Relaxed structures from a DFT study of one H2O molecule in silicon-rich hydrogenated amorphous silicon nitride (SiN:H) with 13% H (modelled as Si52N56H16)

They can include metastable forms, forms that only their symmetry keeps from distorting, and reference structures, such as a clean host or a free molecule. Many lattices were held, and may come from another functional. Learned potentials proposed many of the starting structures, and made any amorphous part.

A cell of the film with one added H2O (18 H, 56 N, 1 O and 52 Si atoms), relaxed in r2SCAN+rVV10:
127
Lattice="10.9977 -0.0205 -0.093 -0.0211 11.4647 -0.0557 -0.0921 -0.0551 11.6884" pbc="T T T"
N 9.82 7.186 -0.095
N 7.198 10.767 -0.029
Si 2.015 4.715 0.119
N 1.181 1.122 0.294
Si 5.157 3.743 0.316
N 2.968 8.423 0.264
Si 8.828 11.141 0.367
Si 5.826 11.385 0.823
N 8.831 1.365 0.92
Si 7.415 5.652 0.902
Si 7.763 2.763 0.988
Si 8.787 8.191 0.961
Si 4.545 8.564 0.957
H 4.423 2.714 1.095
N 8.641 4.291 1.068
Si 1.523 8.297 1.228
N 0.934 9.943 1.212
N 5.746 5.126 1.295
N 3.013 4.785 1.646
N 9.268 9.804 1.574
N 4.869 10.152 1.622
Si 1.069 1.545 1.965
N 7.983 6.966 1.989
N 0.744 3.297 2.097
Si 10.129 4.115 2.142
Si 4.429 5.757 2.205
N 4.305 7.502 2.337
Si 10.745 10.248 2.345
N 10.84 0.503 2.547
N 6.866 2.613 2.529
Si 9.388 1.332 2.57
Si 6.597 0.934 2.872
Si 2.174 3.919 2.936
N 10.256 5.673 2.866
N 1.583 7.736 2.852
Si 4.244 10.909 3.077
N 9.476 2.932 3.194
N 8.201 0.469 3.404
Si 8.66 6.239 3.422
Si 2.693 1.121 3.589
Si 3.15 8.084 3.577
Si 0.671 6.451 3.686
H -0.044 9.605 3.732
Si 7.892 3.284 3.788
N 7.529 4.954 3.91
N 4.578 5.414 3.881
N 3.04 2.79 4.043
N 1.766 5.175 3.979
N 3.52 9.667 4.029
N 5.493 0.323 4.087
H 6.689 8.271 4.5
Si 6.009 5.112 4.789
Si 3.154 5.657 4.833
N 8.953 7.151 4.891
N 2.266 0.326 5.132
Si 8.427 0.763 5.069
N 2.952 7.3 5.114
N 7.896 2.412 5.29
H 9.84 0.611 5.439
N 5.513 3.604 5.506
Si 3.802 3.201 5.616
Si 10.525 6.59 5.577
Si 7.404 7.577 5.6
Si 3.064 10.328 5.571
N 7.416 11.016 5.706
Si 5.821 0.076 5.803
H 9.49 9.605 5.759
H 10.219 5.166 5.941
H -0.06 10.657 6.041
N 6.434 6.229 6.064
H 0.66 2.157 6.188
N 3.229 4.728 6.207
Si 1.805 1.279 6.521
Si 6.719 2.855 6.457
N 4.53 10.613 6.456
Si 2.206 7.665 6.623
N 2.06 9.364 6.621
Si 8.411 10.041 6.636
N 6.058 1.388 6.934
N 3.241 2.166 6.914
N 0.556 7.16 6.989
N 7.602 8.566 6.987
Si 0.639 10.226 7.236
H 10.267 4.31 7.631
N 7.076 3.991 7.715
Si 3.91 5.318 7.666
Si 6.237 5.534 7.673
N 1.42 0.209 7.845
N 3.241 6.927 7.803
N 8.86 11.039 7.99
H 8.012 3.984 8.147
H 8.223 0.334 8.21
Si 4.575 10.502 8.233
N 10.672 9.307 8.317
O 9.882 4.177 8.513
Si 6.895 8.33 8.505
Si 5.616 1.13 8.582
Si 3.664 2.454 8.611
Si -0.014 7.626 8.587
H 9.736 6.855 8.722
N 5.226 8.911 8.673
H 10.432 3.499 8.945
N 3.474 4.136 8.875
N 6.798 6.659 8.942
Si 3.982 7.753 9.121
Si 2.484 11.405 9.126
Si 9.393 10.057 9.289
H 6.805 1.271 9.463
N 7.947 9.069 9.659
N 2.681 1.598 9.759
H 0.242 2.535 10.019
N 0.992 7.499 10.007
N 4.483 6.357 10.136
Si 2.299 8.662 10.341
N 1.76 10.336 10.273
Si 3.723 4.839 10.434
H 6.777 2.921 10.481
Si 6.129 6.593 10.634
H 9.19 6.973 10.736
Si 1.49 2.333 10.834
N 9.941 10.784 10.786
Si 7.203 9.057 11.242
N 6.506 2.889 11.459
Si 0.412 6.754 11.517
N 5.741 8.17 11.473
Si 0.645 10.89 11.469
H 4.89 0.57 11.585

A cell of the film (16 H, 56 N and 52 Si atoms), relaxed in r2SCAN+rVV10:
124
Lattice="11.427 0.189 -0.0512 0.1882 11.3242 -0.0172 -0.0513 -0.0174 10.9623" pbc="T T T"
Si 4.636 7.598 0.077
N 8.724 6.056 0.181
Si 8.213 1.482 0.273
Si 3.293 2.585 0.268
N 8.81 8.896 0.315
Si 0.96 10.744 0.284
H 0.278 3.396 0.441
N 0.657 5.675 0.397
Si 5.481 0.417 0.786
Si 8.685 4.449 0.797
Si 2.346 5.754 0.803
N 6.59 1.736 1.047
N 11.349 9.654 0.973
N 3.778 1.019 1.139
N 3.162 4.138 1.193
Si 8.725 7.409 1.244
Si 8.378 10.234 1.363
N 6.612 10.3 1.415
Si 6.321 5.931 1.488
H 3.593 9.921 1.499
N 8.878 0.493 1.554
N 7.151 4.438 1.597
Si 2.767 11.114 1.65
N 4.702 8.241 1.706
Si 11.147 5.735 1.858
N 9.934 4.489 1.968
N 7.209 7.357 1.992
N 10.274 7.262 2.091
Si 6.245 8.802 2.239
Si 6.735 2.928 2.325
N 2.384 6.712 2.32
N 4.958 5.765 2.512
Si 10.702 8.902 2.467
Si 4.066 4.335 2.692
Si 3.986 7.147 2.813
N 9.08 9.526 2.8
N 8.274 2.605 3.241
N 5.262 3.166 3.25
Si 8.982 0.984 3.299
N 2.13 11.074 3.305
Si 1.463 5.718 3.429
Si 9.274 4.062 3.517
H 4.006 1.204 3.622
N 10.686 0.971 3.777
N 2.834 4.712 3.901
N 0.191 9.035 3.932
N 6.545 9.147 3.921
H 8.416 5.121 4.094
Si 0.612 10.733 4.093
Si 2.739 0.915 4.282
Si 8.2 9.639 4.263
N 1.665 2.252 4.403
N 4.198 7.663 4.424
N 10.658 3.894 4.517
N 8.292 11.371 4.578
Si 11.393 2.326 4.659
N 0.538 6.268 4.84
Si 5.453 2.938 5
H 4.154 6.827 5.02
Si 2.506 3.617 5.122
Si 5.321 8.841 5.06
H 6.039 1.6 5.192
Si 0.552 7.94 5.316
H 6.37 3.97 5.543
H 0.902 10.859 5.532
N 3.936 3.007 5.834
Si 11.357 5.037 5.751
N 3.088 0.442 5.898
Si 3.915 10.242 6.183
Si 8.034 0.314 6.333
N 1.431 4.168 6.31
Si 9.121 8.735 6.279
N 11.218 2.122 6.368
H 5.002 5.98 6.371
N 10.801 8.354 6.511
N 5.94 8.338 6.627
Si 2.398 8.652 6.65
H 8.379 7.555 6.77
Si 3.217 1.818 6.904
N 8.854 10.203 7.143
Si 9.724 1.823 7.18
N 6.555 0.126 7.336
Si 1.122 2.72 7.278
Si 4.989 7.042 7.42
N 3.308 7.478 7.697
Si 6.148 9.759 7.657
N 1.427 9.628 7.835
N 4.513 10.225 7.812
H 11.207 0.273 7.921
N 9.147 3.276 7.925
Si 11.516 8.759 8.034
Si 10.516 4.39 8.065
N 10.345 0.674 8.309
N 3.911 1.58 8.411
Si 9.432 10.769 8.699
N 0.471 3.239 8.805
H 3.639 4.775 8.807
N 4.593 4.42 8.882
N 0.851 7.219 8.918
H 6.785 9.268 8.896
Si 6.603 0.729 8.968
N 6.453 2.439 9.018
N 7.34 5.05 8.969
N 10.126 5.723 9.039
H 8.136 7.544 9.022
Si 7.863 3.421 9.09
Si 4.079 11.285 9.07
Si 5.737 5.671 9.222
Si 2.497 7.645 9.249
N 10.404 9.456 9.164
Si 4.743 2.783 9.37
Si 8.523 6.199 9.448
Si 2.189 9.922 9.474
N 8.114 0.358 9.786
H 10.9 1.005 9.839
N 5.342 0.114 10.03
Si 11.235 6.671 10.018
H 4.806 8.675 10.082
Si 0.848 2.489 10.43
N 3.094 6.77 10.619
N 0.104 0.938 10.716
N 8.629 3.07 10.682
Si 10.383 8.742 10.708
N 5.75 6.332 10.83

A cell of the film with one added H2O (18 H, 56 N, 1 O and 52 Si atoms), relaxed in r2SCAN+rVV10:
127
Lattice="11.427 0.189 -0.0512 0.1882 11.3242 -0.0172 -0.0513 -0.0174 10.9623" pbc="T T T"
Si 4.639 7.597 0.073
N 8.735 6.048 0.182
Si 8.217 1.469 0.262
Si 3.297 2.581 0.259
N 8.815 8.886 0.326
Si 0.967 10.748 0.289
H 0.288 3.405 0.434
N 0.652 5.685 0.404
Si 5.482 0.406 0.774
Si 8.683 4.438 0.789
Si 2.348 5.754 0.799
N 6.592 1.719 1.029
N 11.35 9.65 0.979
N 3.781 1.012 1.131
N 3.165 4.136 1.184
Si 8.724 7.399 1.236
Si 8.374 10.222 1.369
N 6.611 10.286 1.41
N 8.885 0.471 1.538
Si 6.322 5.919 1.48
H 3.601 9.918 1.514
N 7.141 4.42 1.571
N 4.71 8.233 1.704
Si 2.771 11.11 1.656
Si 11.155 5.718 1.865
N 9.922 4.488 1.974
N 7.217 7.339 2.004
N 10.258 7.248 2.143
Si 6.249 8.793 2.242
Si 6.731 2.908 2.304
N 2.391 6.711 2.312
N 4.965 5.757 2.511
Si 10.702 8.915 2.474
Si 4.07 4.328 2.684
Si 3.992 7.14 2.809
N 9.075 9.524 2.816
N 8.272 2.558 3.195
N 5.264 3.155 3.236
Si 8.982 0.956 3.284
N 2.129 11.076 3.308
Si 1.482 5.725 3.432
Si 9.248 4 3.497
H 3.993 1.219 3.616
N 10.683 0.971 3.775
N 2.844 4.708 3.891
H 9.56 6.903 3.887
N 0.19 9.04 3.938
N 6.546 9.136 3.921
H 8.232 4.918 4.02
Si 0.61 10.738 4.098
Si 2.729 0.925 4.28
Si 8.194 9.655 4.289
N 1.652 2.261 4.394
N 4.194 7.664 4.416
N 10.621 3.899 4.52
N 8.282 11.387 4.572
Si 11.38 2.335 4.658
N 0.586 6.281 4.84
H 8.333 6.534 4.776
O 9.263 6.809 4.827
Si 5.446 2.93 4.989
H 4.126 6.838 5.024
Si 2.498 3.622 5.115
Si 5.312 8.844 5.055
H 6.027 1.592 5.188
Si 0.561 7.948 5.33
H 6.364 3.963 5.531
H 0.901 10.866 5.537
Si 11.335 5.064 5.739
N 3.93 3.012 5.826
N 3.084 0.451 5.894
Si 3.915 10.252 6.177
Si 8.052 0.324 6.331
N 1.413 4.176 6.291
Si 9.126 8.738 6.274
N 11.219 2.128 6.365
H 4.99 5.979 6.371
N 10.814 8.374 6.524
N 5.928 8.334 6.617
Si 2.4 8.666 6.658
Si 3.213 1.827 6.9
H 8.349 7.683 6.94
N 8.903 10.242 7.134
Si 9.728 1.839 7.182
N 6.563 0.122 7.323
Si 1.119 2.736 7.27
Si 4.982 7.044 7.418
Si 6.152 9.759 7.645
N 3.305 7.485 7.701
N 1.439 9.643 7.845
N 4.519 10.229 7.804
H 11.221 0.314 7.939
N 9.149 3.296 7.917
Si 11.52 8.78 8.039
Si 10.517 4.412 8.05
N 10.36 0.713 8.331
N 3.913 1.582 8.405
Si 9.45 10.793 8.69
N 0.473 3.255 8.799
H 3.641 4.774 8.811
N 4.596 4.42 8.881
N 0.85 7.238 8.93
H 6.794 9.262 8.878
Si 6.61 0.726 8.956
N 6.457 2.438 9.006
N 7.342 5.051 8.97
N 10.125 5.739 9.035
Si 7.867 3.421 9.084
H 8.121 7.551 9.054
Si 4.085 11.287 9.061
Si 5.739 5.673 9.218
N 10.413 9.479 9.173
Si 2.498 7.653 9.254
Si 4.749 2.782 9.363
Si 8.522 6.202 9.448
Si 2.199 9.93 9.481
N 8.118 0.359 9.777
H 10.901 1.016 9.855
N 5.348 0.108 10.018
Si 11.233 6.68 10.019
H 4.81 8.675 10.08
Si 0.853 2.495 10.422
N 3.097 6.768 10.616
N 0.112 0.945 10.73
N 8.636 3.06 10.675
Si 10.384 8.754 10.705
N 5.756 6.335 10.827

A cell of the film with one added H2O (18 H, 56 N, 1 O and 52 Si atoms), relaxed in r2SCAN+rVV10:
127
Lattice="11.427 0.189 -0.0512 0.1882 11.3242 -0.0172 -0.0513 -0.0174 10.9623" pbc="T T T"
Si 4.634 7.602 0.083
N 8.723 6.055 0.177
Si 8.213 1.472 0.272
Si 3.3 2.581 0.265
N 8.808 8.893 0.319
Si 0.965 10.742 0.292
H 0.301 3.412 0.436
N 0.661 5.683 0.397
Si 5.482 0.409 0.783
Si 8.692 4.444 0.783
Si 2.347 5.755 0.802
N 6.591 1.727 1.038
N 11.347 9.654 0.977
N 3.781 1.013 1.137
N 3.169 4.138 1.186
Si 8.726 7.402 1.242
Si 8.375 10.226 1.368
N 6.61 10.293 1.42
Si 6.325 5.926 1.488
H 3.612 9.921 1.513
N 8.879 0.484 1.55
N 7.151 4.429 1.575
N 4.703 8.236 1.715
Si 2.774 11.106 1.653
N 9.956 4.467 1.938
Si 11.149 5.73 1.852
N 7.212 7.351 1.997
N 10.272 7.255 2.092
Si 6.247 8.795 2.245
Si 6.739 2.923 2.312
N 2.387 6.707 2.323
N 4.966 5.758 2.52
Si 10.698 8.896 2.471
Si 4.067 4.332 2.688
Si 3.988 7.138 2.816
N 9.077 9.522 2.808
N 8.275 2.599 3.224
N 5.264 3.158 3.238
Si 8.981 0.981 3.291
N 2.126 11.067 3.305
Si 1.46 5.713 3.431
Si 9.275 4.06 3.483
H 3.993 1.206 3.62
N 10.683 0.971 3.776
N 2.834 4.706 3.896
N 0.185 9.031 3.936
N 6.546 9.139 3.929
H 8.385 5.125 3.956
Si 0.606 10.73 4.093
Si 2.727 0.912 4.282
Si 8.198 9.647 4.272
N 1.655 2.25 4.398
N 4.194 7.655 4.426
N 10.632 3.896 4.524
N 8.286 11.383 4.57
Si 11.382 2.33 4.658
N 0.532 6.262 4.843
Si 5.438 2.886 4.977
H 4.13 6.826 5.028
Si 2.502 3.611 5.115
Si 5.314 8.833 5.061
H 5.998 1.537 5.157
Si 0.543 7.932 5.319
H 6.385 3.884 5.541
H 0.897 10.858 5.532
N 3.933 2.996 5.825
Si 11.344 5.034 5.762
N 3.083 0.436 5.896
H 7.608 6.097 6.017
Si 3.909 10.236 6.182
Si 8.046 0.35 6.324
N 1.432 4.166 6.3
O 8.415 5.644 6.307
Si 9.135 8.801 6.31
N 11.221 2.122 6.367
H 5.005 5.965 6.383
H 8.157 4.724 6.487
N 10.797 8.344 6.518
N 5.932 8.316 6.623
Si 2.39 8.648 6.65
Si 3.213 1.812 6.902
H 8.333 7.777 6.962
N 8.945 10.299 7.123
Si 9.73 1.849 7.187
N 6.566 0.107 7.325
Si 1.123 2.725 7.276
Si 4.977 7.033 7.432
Si 6.145 9.747 7.648
N 3.3 7.473 7.699
N 1.426 9.629 7.833
N 4.515 10.215 7.809
N 9.137 3.308 7.91
H 11.223 0.344 7.965
Si 11.513 8.763 8.037
Si 10.531 4.413 8.058
N 10.359 0.74 8.354
N 3.916 1.57 8.405
Si 9.461 10.81 8.703
N 0.475 3.241 8.806
H 3.631 4.759 8.814
N 4.588 4.41 8.885
N 0.847 7.225 8.923
H 6.804 9.256 8.876
Si 6.607 0.713 8.961
N 6.455 2.424 9.006
N 7.324 5.027 9.011
H 8.114 7.529 9.016
Si 7.862 3.409 9.103
N 10.128 5.724 9.052
Si 4.082 11.277 9.066
Si 5.728 5.661 9.24
N 10.406 9.476 9.167
Si 2.492 7.647 9.253
Si 4.747 2.771 9.366
Si 8.518 6.189 9.438
Si 2.186 9.924 9.473
N 8.116 0.356 9.786
H 10.889 1.033 9.891
N 5.346 0.1 10.025
Si 11.231 6.677 10.023
H 4.808 8.682 10.092
Si 0.861 2.494 10.431
N 3.093 6.775 10.622
N 8.638 3.054 10.678
Si 10.38 8.75 10.707
N 0.118 0.947 10.75
N 5.741 6.333 10.839

A cell of the film with one added H2O (18 H, 56 N, 1 O and 52 Si atoms), relaxed in r2SCAN+rVV10:
127
Lattice="11.427 0.189 -0.0512 0.1882 11.3242 -0.0172 -0.0513 -0.0174 10.9623" pbc="T T T"
Si 4.633 7.614 0.079
N 8.714 6.064 0.185
Si 8.209 1.488 0.274
Si 3.288 2.589 0.272
N 8.798 8.893 0.321
Si 0.944 10.759 0.288
H 0.282 3.412 0.436
N 0.659 5.685 0.397
Si 5.477 0.429 0.788
Si 8.687 4.453 0.795
Si 2.347 5.76 0.807
N 11.338 9.659 0.975
N 3.774 1.022 1.142
N 6.589 1.743 1.052
N 3.157 4.139 1.197
Si 8.72 7.41 1.252
Si 8.374 10.237 1.363
N 6.61 10.306 1.412
Si 6.312 5.933 1.476
H 3.57 9.919 1.462
N 8.878 0.493 1.55
N 7.153 4.448 1.599
Si 2.758 11.118 1.645
N 4.698 8.256 1.71
N 9.953 4.481 1.946
Si 11.152 5.738 1.855
N 7.206 7.353 2.028
N 10.267 7.262 2.097
Si 6.234 8.821 2.246
Si 6.742 2.939 2.331
N 2.375 6.722 2.323
N 4.938 5.778 2.482
Si 10.697 8.904 2.472
Si 4.068 4.341 2.697
Si 3.975 7.159 2.814
N 9.074 9.53 2.804
N 8.291 2.605 3.228
Si 8.992 0.986 3.293
N 5.272 3.182 3.257
N 2.141 11.064 3.307
Si 1.464 5.721 3.432
Si 9.31 4.048 3.5
H 4.01 1.203 3.615
N 10.696 0.965 3.773
N 2.833 4.713 3.9
N 0.188 9.033 3.935
N 6.535 9.18 3.924
H 7.147 6.666 3.99
H 8.482 5.103 4.082
Si 0.62 10.728 4.092
Si 2.748 0.909 4.282
Si 8.192 9.662 4.263
N 1.676 2.245 4.404
N 4.176 7.664 4.431
N 10.691 3.885 4.502
N 8.3 11.385 4.582
Si 11.407 2.316 4.658
N 0.536 6.268 4.843
O 6.771 6.281 4.803
Si 5.451 2.846 4.992
H 4.282 6.793 4.972
H 5.903 1.445 5.091
Si 2.514 3.614 5.122
Si 5.318 8.826 5.066
Si 0.552 7.939 5.322
H 7.333 6.593 5.528
H 0.908 10.857 5.531
H 6.465 3.734 5.602
Si 11.365 5.03 5.746
N 3.942 3.002 5.835
N 3.092 0.439 5.897
Si 3.914 10.238 6.185
Si 8.03 0.329 6.336
N 1.438 4.165 6.311
Si 9.128 8.76 6.279
N 11.218 2.119 6.367
H 4.945 5.975 6.407
N 10.797 8.357 6.515
N 5.93 8.342 6.647
Si 2.39 8.659 6.657
H 8.385 7.58 6.786
Si 3.216 1.817 6.903
N 8.855 10.219 7.144
Si 9.723 1.83 7.181
N 6.551 0.133 7.338
Si 1.123 2.719 7.278
Si 4.962 7.049 7.433
N 3.291 7.496 7.716
Si 6.137 9.767 7.667
N 1.416 9.64 7.84
N 4.505 10.234 7.819
H 11.203 0.281 7.929
N 9.145 3.284 7.924
Si 11.509 8.768 8.04
Si 10.517 4.393 8.065
N 10.341 0.684 8.315
N 3.907 1.588 8.414
Si 9.427 10.781 8.705
N 0.47 3.241 8.803
H 3.635 4.784 8.823
N 4.589 4.43 8.901
N 0.843 7.23 8.924
H 6.784 9.283 8.904
Si 6.597 0.737 8.97
N 6.448 2.447 9.02
N 7.336 5.06 8.965
N 10.123 5.725 9.043
H 8.14 7.551 9.021
Si 7.858 3.429 9.087
Si 4.071 11.295 9.074
Si 5.733 5.686 9.223
N 10.392 9.461 9.168
Si 2.486 7.661 9.264
Si 4.739 2.79 9.375
Si 8.521 6.205 9.45
Si 2.175 9.938 9.48
N 8.108 0.364 9.789
H 10.884 1.022 9.847
N 5.337 0.123 10.032
Si 11.231 6.676 10.021
H 4.796 8.692 10.084
Si 0.845 2.496 10.431
N 3.094 6.781 10.626
N 0.086 0.953 10.726
N 8.622 3.076 10.68
Si 10.374 8.745 10.711
N 5.76 6.359 10.827

A cell of the film with one added H2O (18 H, 56 N, 1 O and 52 Si atoms), relaxed in r2SCAN+rVV10:
127
Lattice="11.427 0.189 -0.0512 0.1882 11.3242 -0.0172 -0.0513 -0.0174 10.9623" pbc="T T T"
Si 4.645 7.658 0.114
N 8.719 6.061 0.186
Si 8.209 1.488 0.283
Si 3.302 2.56 0.291
N 8.792 8.904 0.329
Si 0.939 10.735 0.295
H 0.329 3.414 0.437
N 0.587 5.708 0.437
Si 2.342 5.642 0.595
Si 5.488 0.408 0.799
Si 8.679 4.457 0.809
N 11.335 9.651 0.985
N 3.792 0.997 1.146
N 6.585 1.739 1.052
N 3.196 4.09 1.216
Si 8.713 7.411 1.253
Si 8.369 10.24 1.378
N 6.606 10.302 1.437
Si 6.301 5.925 1.508
H 3.556 9.893 1.473
N 8.869 0.499 1.563
N 7.142 4.436 1.603
Si 2.76 11.103 1.643
N 4.708 8.254 1.75
Si 11.129 5.758 1.884
N 9.919 4.498 1.984
N 7.196 7.355 1.991
N 10.238 7.272 2.127
Si 6.731 2.929 2.339
N 2.383 6.66 2.268
Si 6.245 8.8 2.268
N 4.958 5.761 2.542
Si 10.689 8.902 2.484
Si 4.059 4.336 2.711
Si 3.947 7.131 2.799
N 9.074 9.544 2.816
Si 8.977 0.983 3.306
N 8.269 2.604 3.254
N 5.265 3.166 3.275
N 2.131 11.074 3.301
Si 1.473 5.72 3.398
Si 9.265 4.063 3.528
H 3.992 1.235 3.615
N 10.684 0.969 3.777
N 2.828 4.706 3.918
N 0.185 9.037 3.944
N 6.547 9.138 3.945
H 8.405 5.115 4.118
Si 0.612 10.731 4.094
Si 2.733 0.917 4.277
Si 8.198 9.642 4.28
N 1.66 2.249 4.426
N 4.171 7.657 4.421
N 10.652 3.891 4.526
N 8.284 11.376 4.589
Si 11.383 2.323 4.66
N 0.549 6.265 4.845
Si 5.448 2.92 5.014
H 4.095 6.828 5.021
Si 2.497 3.621 5.137
Si 5.303 8.823 5.061
H 5.997 1.569 5.213
Si 0.55 7.934 5.325
H 0.913 10.87 5.53
H 6.38 3.928 5.584
Si 11.359 5.042 5.745
N 3.107 0.449 5.888
N 3.934 3.035 5.877
Si 3.914 10.242 6.182
Si 8.031 0.315 6.339
N 1.419 4.156 6.333
Si 9.124 8.739 6.291
N 11.197 2.107 6.367
H 4.977 5.977 6.415
N 10.799 8.347 6.525
N 5.926 8.333 6.633
Si 2.381 8.671 6.655
H 8.368 7.569 6.786
Si 3.208 1.81 6.909
N 8.863 10.213 7.15
Si 9.705 1.826 7.185
N 6.555 0.122 7.34
Si 1.098 2.69 7.27
Si 4.965 7.07 7.441
N 3.291 7.504 7.707
Si 6.141 9.761 7.657
H 4.518 4.406 7.784
N 1.407 9.659 7.827
N 4.511 10.236 7.813
H 11.195 0.292 7.94
N 9.134 3.287 7.92
Si 10.491 4.405 8.045
Si 11.509 8.775 8.048
N 10.334 0.695 8.328
N 3.914 1.592 8.414
Si 9.428 10.78 8.709
N 0.451 3.219 8.81
N 4.599 4.413 8.811
H 6.783 9.271 8.892
Si 6.613 0.717 8.974
N 6.472 2.427 9.006
N 7.343 5.062 8.979
N 10.126 5.74 9.027
N 0.843 7.262 8.956
H 8.127 7.553 9.035
Si 7.865 3.43 9.099
Si 4.077 11.292 9.073
Si 5.744 5.698 9.238
N 10.396 9.474 9.178
H 1.548 4.325 9.333
H 3.198 4.734 9.33
Si 2.497 7.687 9.272
Si 4.773 2.759 9.384
Si 8.53 6.209 9.454
Si 2.173 9.957 9.465
N 8.113 0.353 9.803
O 2.286 4.813 9.82
H 10.833 0.999 9.882
N 5.342 0.126 10.034
Si 11.214 6.694 10.04
H 4.909 8.731 10.139
Si 0.839 2.419 10.473
N 8.627 3.076 10.689
N 3.093 6.939 10.691
Si 10.362 8.753 10.717
N 0.029 0.921 10.767
N 5.697 6.308 10.85

A cell of the film (16 H, 56 N and 52 Si atoms), relaxed in r2SCAN+rVV10:
124
Lattice="11.099 -0.0398 -0.0153 -0.0393 11.3021 -0.1179 -0.0156 -0.1183 11.2209" pbc="T T T"
N 1.468 7.104 -0.056
Si 3.181 7.547 -0.08
Si 8.303 7.875 -0.068
Si 0.86 5.432 0.033
N 7.551 9.399 -0.034
Si 10.627 1.584 0.251
Si 1.643 2.605 0.304
N 9.955 8.066 0.428
N 10.342 5.09 0.533
Si 3.594 4.771 0.56
N 5.042 10.133 0.567
N 1.93 4.319 0.821
Si 0.825 10.46 0.84
N 9.297 2.564 0.856
N 4.087 6.404 0.931
H 4.384 1.19 0.994
Si 7.456 6.041 1.029
Si 3.553 9.441 1.099
N 2.482 10.802 1.052
H 5.299 3.313 1.342
Si 6.513 9.607 1.301
N 10.915 0.368 1.432
Si 2.981 1.126 1.409
N 4.333 3.594 1.476
Si 5.496 6.565 1.973
H 6.216 1.461 2.071
Si 10.445 8.265 2.057
Si 10.022 5.509 2.224
N 0.667 9.399 2.164
H 7.144 10.633 2.159
N 6.392 8.155 2.315
N 8.472 6.273 2.437
N 0.057 6.805 2.52
N 3.288 8.599 2.648
Si 9.305 2.557 2.712
N 2.815 1.727 3.013
Si 3.648 3.198 3.014
N 9.202 8.835 3.123
Si 10.724 0.673 3.204
N 10.097 4.065 3.225
Si 7.87 7.737 3.342
Si 1.922 9.41 3.399
Si 6.182 1.711 3.528
N 5.01 6.081 3.565
H 6.215 10.761 3.628
N 7.816 2.468 3.748
N 5.113 3.033 3.878
Si 3.767 7.387 3.852
N 2.33 6.349 4.026
H 7.986 5.024 4.068
Si 0.767 6.987 4.064
N 5.581 0.115 4.159
N 2.675 10.705 4.239
Si 1.999 0.954 4.309
Si 9.598 10.14 4.274
Si 2.464 4.668 4.368
Si 5.181 4.596 4.621
N 1.076 8.58 4.66
H 8.288 10.626 4.809
Si 7.879 3.822 4.887
Si 10.544 4.403 4.909
N 10.645 6.134 4.927
Si 4.291 10.408 4.883
N 4.333 8.598 5.001
N 1.072 3.909 5.195
N 3.733 4.777 5.509
N 6.438 4.182 5.722
N 2.431 1.597 5.88
Si 7.464 7.93 5.872
N 9.243 3.849 5.976
Si -0.005 9.167 5.975
N 6.207 6.811 6.247
Si 10.329 6.92 6.379
Si 5.08 8.104 6.495
N 6.478 9.205 6.548
Si 1.489 2.878 6.552
N 4.443 10.95 6.557
H 10.964 1.351 6.65
H 4.805 2.245 6.864
N 8.814 7.572 6.871
H 6.996 0.496 6.994
Si 3.757 1.206 7.01
Si 6.342 5.289 6.989
Si 3.331 5.12 7.09
N 0.136 2.145 7.31
Si 6.061 10.688 7.273
N 10.552 5.52 7.449
H 1.185 10.719 7.357
N 0.298 10.215 7.459
N 2.501 3.73 7.631
N 2.263 6.454 7.594
Si 9.256 4.406 7.691
N 4.853 5.285 7.832
H 8.973 1.234 7.859
N 7.64 4.939 8.062
Si 3.344 7.775 8.11
H 2.547 9.003 8.315
Si 0.727 6.091 8.457
Si 9.2 7.942 8.527
Si 10.094 1.886 8.584
N 10.887 7.461 9.003
N 9.135 9.632 8.95
N 6.151 10.503 9.028
Si 10.722 10.409 9.103
H 2.19 11.033 9.15
N 9.579 3.419 9.219
Si 3.168 0.876 9.289
Si 2.436 3.83 9.316
Si 4.88 5.755 9.474
N 1.063 4.858 9.609
Si 7.266 5.635 9.604
N 8.159 7.12 9.561
N 4.015 7.273 9.628
N 10.566 0.768 9.823
Si 7.743 10.298 9.804
N 2.314 2.261 9.933
N 3.831 4.538 10.101
Si 5.114 11.167 10.332
H 8.148 0.342 10.376
N 0.522 9.728 10.467
Si 0.198 8.039 10.588
Si 9.234 3.841 10.947
H 5.989 0.968 10.996
N 7.737 4.689 11.012
